Relaxed point defects in BaPt2Ga5 (Immm)

Each is one defect in a periodic cell, named by the atoms that it adds and removes. Nearby atoms may have rearranged, and its site needn't be the most stable one. Unless it was free, the lattice is the bulk crystal's, which may come from another functional.

One Ba vacancy (Ba7Ga40Pt16), relaxed in r2SCAN:
63
Lattice="-8.478 7.2292 0 0 -7.2292 -10.4031 -16.956 -14.4584 -20.8062" pbc="T T T"
Ga -21.192 -13.059 -27.565
Ga -18.615 -14.452 -26.02
Ba -23.332 -10.838 -25.969
Ga -21.205 -13.05 -24.404
Ga -16.947 -13.098 -24.26
Ga -12.719 -15.88 -24.223
Ga -16.956 -15.843 -24.216
Pt -19.154 -14.461 -23.669
Pt -14.86 -14.491 -23.665
Pt -16.99 -10.825 -23.169
Pt -21.266 -10.873 -23.119
Ga -19.069 -9.466 -22.474
Ga -18.987 -12.303 -22.411
Ga -14.907 -12.326 -22.424
Ga -23.357 -9.417 -22.332
Ga -20.71 -10.876 -20.769
Ga -16.592 -10.906 -20.805
Ga -13.162 -10.874 -20.813
Ba -21.236 -7.25 -20.765
Ba -16.967 -7.233 -20.804
Ga -10.615 -12.24 -19.23
Ga -14.869 -12.293 -19.084
Ga -14.838 -9.441 -19.095
Ga -19.093 -9.492 -19.034
Pt -12.676 -10.866 -18.456
Pt -16.979 -10.832 -18.437
Pt -19.158 -7.225 -17.975
Pt -14.861 -7.201 -17.976
Ga -12.707 -8.636 -17.355
Ga -16.955 -5.864 -17.336
Ga -16.927 -8.618 -17.236
Ga -14.322 -7.182 -15.617
Ga -11.057 -7.188 -15.606
Ba -19.069 -3.623 -15.612
Ba -14.865 -3.632 -15.628
Ga -8.517 -8.619 -13.986
Ga -8.498 -5.861 -13.892
Ga -12.715 -5.809 -13.797
Pt -10.579 -7.224 -13.235
Pt -6.304 -7.194 -13.219
Pt -12.665 -3.558 -12.76
Pt -8.496 -3.665 -12.748
Ga -14.834 -2.225 -12.196
Ga -10.587 -2.183 -12.015
Ga -10.615 -5.002 -11.93
Ga -6.373 -4.998 -11.938
Ba -4.203 -7.235 -10.445
Ga -8.522 -3.14 -10.406
Ga -1.893 -5.149 -8.981
Ga -6.378 -4.991 -8.906
Ga -6.426 -2.163 -8.851
Ga -10.587 -2.184 -8.846
Pt -8.494 -3.659 -8.062
Pt -4.378 -3.517 -8.045
Pt -10.578 0.006 -7.571
Pt -6.3 -0.026 -7.53
Ga -12.697 1.443 -7.094
Ga -8.496 -1.38 -6.993
Ga -8.499 1.372 -6.896
Ga -4.248 -1.376 -6.693
Ga -6.778 -0.005 -5.177
Ba -10.592 3.608 -5.199
Ga -4.249 -1.379 -3.697

One Pt vacancy (Ba8Ga40Pt15), relaxed in r2SCAN:
63
Lattice="-8.478 7.2292 0 0 -7.2292 -10.4031 -16.956 -14.4584 -20.8062" pbc="T T T"
Ga -21.136 -13.09 -27.481
Ba -14.836 -18.036 -25.986
Ga -18.62 -14.458 -25.996
Ga -21.15 -13.08 -24.45
Ga -16.968 -15.865 -24.256
Ga -12.705 -15.865 -24.256
Ga -16.968 -13.052 -24.256
Pt -19.099 -14.458 -23.613
Pt -14.836 -14.458 -23.644
Pt -21.142 -10.886 -23.151
Pt -17.009 -10.802 -23.151
Ga -14.836 -12.233 -22.527
Ga -23.314 -9.454 -22.527
Ga -19.07 -12.232 -22.318
Ga -19.081 -9.455 -22.318
Ga -16.391 -10.846 -20.802
Ga -13.282 -10.846 -20.802
Ba -21.209 -7.229 -20.74
Ga -10.572 -12.217 -19.239
Ga -19.05 -9.471 -19.239
Ga -14.836 -9.499 -19.041
Ga -14.836 -12.489 -18.752
Pt -16.96 -10.938 -18.442
Pt -12.712 -10.938 -18.442
Pt -19.119 -7.229 -17.967
Pt -14.836 -7.229 -17.997
Ga -16.976 -8.646 -17.369
Ga -12.697 -8.646 -17.369
Ga -16.976 -5.812 -17.369
Ga -14.836 -7.229 -15.619
Ga -11.053 -7.229 -15.593
Ba -14.836 -3.651 -15.583
Ba -19.075 -3.615 -15.589
Ga -8.522 -8.608 -14.047
Ga -8.522 -5.85 -14.047
Ga -12.705 -5.822 -13.853
Pt -6.358 -7.229 -13.652
Pt -10.574 -7.229 -13.21
Pt -8.531 -3.656 -12.747
Pt -12.664 -3.573 -12.747
Ga -6.358 -5.077 -12.346
Ga -14.836 -2.152 -12.346
Ga -10.603 -5.003 -11.915
Ga -10.592 -2.226 -11.915
Ba -8.441 -7.229 -10.465
Ba -4.276 -7.229 -10.465
Ga -7.913 -3.612 -10.399
Ga -4.804 -3.612 -10.399
Ba -8.464 0 -10.337
Ga -2.145 -4.988 -8.836
Ga -10.623 -2.241 -8.836
Ga -6.358 -4.96 -8.637
Ga -6.358 -1.97 -8.349
Pt -8.482 -3.52 -8.039
Pt -4.234 -3.52 -8.039
Pt -10.554 0 -7.564
Ga -12.697 1.417 -6.966
Ga -8.537 -1.368 -6.674
Ga -4.18 -1.368 -6.674
Ga -8.537 1.368 -6.674
Ga -6.358 0 -5.806
Ba -10.597 3.615 -5.186
Ga -4.194 -1.379 -3.644

One Ga vacancy (Ba8Ga39Pt16), relaxed in r2SCAN:
63
Lattice="-8.478 7.2292 0 0 -7.2292 -10.4031 -16.956 -14.4584 -20.8062" pbc="T T T"
Ga -21.3 -13.082 -27.653
Ba -14.836 -18.066 -26.008
Ga -19.562 -14.458 -26.008
Ga -16.932 -15.856 -24.409
Ga -12.741 -15.856 -24.409
Ga -21.3 -13.082 -24.362
Ga -16.932 -13.061 -24.409
Pt -18.997 -14.458 -23.678
Pt -14.836 -14.458 -23.605
Pt -21.235 -10.845 -23.168
Pt -16.916 -10.842 -23.168
Ga -19.084 -12.24 -22.598
Ga -19.067 -9.448 -22.598
Ga -14.836 -12.226 -22.38
Ga -23.314 -9.461 -22.38
Ba -12.694 -14.458 -20.808
Ga -20.72 -10.844 -20.806
Ga -17.43 -10.844 -20.806
Ba -16.979 -7.229 -20.804
Ga -14.836 -12.227 -19.265
Ga -14.836 -9.461 -19.232
Ga -10.606 -12.24 -19.014
Ga -19.084 -9.448 -19.014
Pt -16.916 -10.845 -18.444
Pt -12.757 -10.845 -18.444
Pt -14.836 -7.229 -18.007
Pt -18.997 -7.229 -17.934
Ga -16.932 -8.626 -17.203
Ga -12.741 -8.626 -17.203
Ga -16.932 -5.832 -17.203
Ga -12.741 -5.832 -17.203
Ba -10.597 -10.844 -15.605
Ga -14.836 -7.229 -15.605
Ga -10.111 -7.229 -15.605
Ba -14.836 -3.621 -15.605
Ga -8.373 -8.606 -13.959
Ga -4.344 -8.606 -13.959
Ga -8.373 -5.853 -13.959
Ga -12.741 -5.832 -14.006
Pt -10.676 -7.229 -13.275
Pt -6.358 -7.229 -13.215
Pt -12.757 -3.613 -12.765
Pt -8.438 -3.616 -12.765
Ga -10.589 -5.011 -12.195
Ga -10.606 -2.219 -12.195
Ga -6.358 -4.998 -11.945
Ga -14.836 -2.231 -11.945
Ba -0.023 -7.229 -10.405
Ga -12.242 -3.615 -10.403
Ga -8.952 -3.615 -10.403
Ba -12.694 0 -10.401
Ga -6.358 -2.231 -8.861
Ga -6.358 -4.997 -8.829
Ga -2.111 -5.011 -8.611
Ga -10.589 -2.219 -8.611
Pt -8.438 -3.613 -8.041
Pt -4.279 -3.613 -8.041
Pt -6.358 0 -7.592
Pt -10.676 0 -7.531
Ga -8.373 -1.377 -6.847
Ga -4.344 -1.377 -6.847
Ga -8.373 1.377 -6.847
Ba -2.119 -3.615 -5.202

One interstitial H atom (Ba4Ga20HPt8), relaxed in r2SCAN with the lattice free:
33
Lattice="4.2966 7.1958 0 0.0095 -14.3971 -0.0001 -8.598 -7.193 -10.4618" pbc="T T T"
Ga -6.507 -4.975 -9.017
Ga -6.499 -16.666 -8.663
Ga -6.495 -12.201 -8.678
Ga -6.49 -9.387 -8.724
Pt -4.329 -10.785 -8.133
Pt -4.382 -3.584 -8.142
Pt -2.28 0.053 -7.659
Pt -2.273 -7.211 -7.55
Ga -4.374 -5.804 -6.981
Ga -4.339 -15.77 -6.927
Ga -4.323 -12.995 -6.945
Ga -4.332 -8.59 -6.883
Ba -2.176 -10.811 -5.252
Ga -1.753 0.015 -5.297
Ga -1.748 -7.183 -5.204
Ba -2.181 -3.613 -5.248
Ga -0.03 -8.592 -3.618
Ga -0.047 -1.376 -3.574
Ga -0.031 1.399 -3.555
Ga -0.072 -5.807 -3.519
Pt -2.268 -14.409 -2.951
Pt -2.275 -7.146 -2.842
Pt -0.028 -10.788 -2.368
Pt -0.081 -3.587 -2.358
Ga 2.099 -9.473 -1.837
Ga 2.103 -5.008 -1.822
Ga 2.108 -2.194 -1.777
Ga 2.091 2.218 -1.484
H 2.099 -9.08 -0.019
Ba 4.177 -7.286 -0.019
Ga 0.52 -3.669 -0.019
Ga 3.717 -3.682 -0.019
Ba 4.281 -0.087 -0.019
